Relaxed structures from a DFT study of the reaction H* + H* → H2(g) (recombinative desorption) at two bonded surface atoms (Si-H and Ge-H) on H-covered Si(110)

They can include metastable forms and reference structures, such as a clean host or a free molecule. Learned potentials proposed many of the starting structures, and made any amorphous part.

A slab (GeH24Si59), relaxed in r2SCAN+rVV10 with the first 24 atoms held:
84
Lattice="11.5311 0 0 0 10.8716 0 0 0 25" pbc="T T F"
H 0 0.499 6
H 3.844 0.499 6
H 7.687 0.499 6
H 1.922 3.578 6
H 5.766 3.578 6
H 9.609 3.578 6
H 0 5.934 6
H 3.844 5.934 6
H 7.687 5.934 6
H 1.922 9.014 6
H 5.766 9.014 6
H 9.609 9.014 6
Si 0 1.359 7.217
Si 3.844 1.359 7.217
Si 7.687 1.359 7.217
Si 1.922 2.718 7.217
Si 5.766 2.718 7.217
Si 9.609 2.718 7.217
Si 0 6.795 7.217
Si 3.844 6.795 7.217
Si 7.687 6.795 7.217
Si 1.922 8.154 7.217
Si 5.766 8.154 7.217
Si 9.609 8.154 7.217
Si 0 0 9.13
Si 3.843 0 9.13
Si 7.687 0 9.13
Si 1.922 4.077 9.131
Si 5.765 4.077 9.131
Si 9.609 4.077 9.129
Si -0.001 5.434 9.129
Si 3.843 5.435 9.13
Si 7.687 5.434 9.129
Si 1.922 9.514 9.13
Si 5.765 9.514 9.13
Si 9.609 9.515 9.128
Si -0.001 1.36 11.048
Si 7.687 1.36 11.048
Si 9.609 2.718 11.048
Si 3.843 6.794 11.049
Si 7.689 6.796 11.045
Si 11.528 6.797 11.045
Si 1.92 8.152 11.046
Si 5.766 8.151 11.046
Si 9.609 8.157 11.046
Si 3.843 1.358 11.051
Si 1.921 2.717 11.051
Si 5.765 2.717 11.051
Si 0 0.001 12.968
Si 7.686 0.001 12.968
Si 1.918 4.081 12.968
Si 5.768 4.081 12.968
Si 9.608 4.078 12.966
Si 3.843 5.436 12.97
Si 7.689 5.44 12.964
Si 11.528 5.44 12.964
Si 1.919 9.509 12.966
Si 5.767 9.509 12.966
Si 9.608 9.515 12.968
Si 3.843 10.859 12.961
Ge 3.843 1.373 14.904
Si 7.693 1.368 14.879
Si 11.524 1.368 14.879
Si 1.892 2.731 14.888
Si 5.793 2.731 14.888
Si 9.608 2.712 14.877
Si 3.843 6.804 14.88
Si 7.688 6.804 14.877
Si 11.529 6.804 14.877
Si 1.92 8.145 14.878
Si 5.766 8.145 14.879
Si 9.608 8.148 14.878
H 7.691 0.496 16.094
H 11.526 0.496 16.094
H 1.882 3.608 16.097
H 5.802 3.609 16.098
H 9.608 3.585 16.091
H 3.842 5.93 16.093
H 7.69 5.927 16.088
H 11.527 5.928 16.089
H 1.919 9.02 16.09
H 5.767 9.02 16.09
H 9.608 9.022 16.091
H 3.843 0.473 16.151
